Crystal record: Sc2Fe4SiGeC2 (Amm2)

This crystal was modelled from ScFe2SiC (Cmcm; itself a constructed crystal) by replacing 50% of the Si by Ge in an ordered pattern.

r2SCAN: meta-GGA DFT (our DFT code), gave the structure
HSE06: hybrid DFT (our DFT code), relaxed for itself
PBEsol: plane-wave DFT (our DFT code), relaxed for itself

Computing times, on virtual CPUs of a shared AMD EPYC server
Method | k-points | One run
r2SCAN (our DFT code) | 9×9×5 | 82 s on 1 CPU
PBEsol (our DFT code) | 9×9×5 | 51 s on 1 CPU
rSCAN (VASP) | 9×9×5 | not given
HSE06 (our DFT code) | 9×9×5 | 76 s on 8 CPUs
One run is the wall time to compute the 10-atom cell from scratch, at fixed geometry with those k-points, plus any analysis of its bands, orbitals and charges, which differs between methods.

The properties listed below are for a state with no moment on Fe. The formation energy's elemental references include diamond-cubic C. HSE06 tends to make a metal's bands too wide and its moments too large, so a GGA is often nearer to measurement. The density of states is a broadened average over interpolated bands, and can be 20% or more from the value at the Fermi level itself.

The crystal is orthorhombic (Amm2). Its primitive cell in fractional coordinates:
a, b, c = 5.433, 5.433, 6.646 Å; α, β, γ = 90°, 90°, 141.36°
C 0.0005 0.9995 0.9985
C 0.0005 0.9995 0.5015
Ge 0.265 0.735 0.25
Si 0.7347 0.2653 0.75
Sc 0.5449 0.4551 0.25
Sc 0.4542 0.5458 0.75
Fe 0.8363 0.1637 0.055
Fe 0.1638 0.8362 0.9329
Fe 0.1638 0.8362 0.5671
Fe 0.8363 0.1637 0.445

At 0 K, PBEsol finds no imaginary vibration at the zone centre. Its r2SCAN energy of mixing from ScFe2SiC and ScFe2GeC in the Cmcm structure is +27 meV/atom.

Property | r2SCAN | HSE06 | PBEsol
Formation energy (eV/atom) | −0.310 | 0.083 | −0.525
Volume per atom (Å³) | 12.25 | 12.04 | 12.09
Bulk modulus (GPa) | 194 | n/a | 196
Density of states within 0.4 eV of E_F (states/eV per atom) | 0.80 | 0.44 | 0.87

It has no band gap in r2SCAN, and the states at the Fermi level are mainly Fe d. It has none in HSE06 either.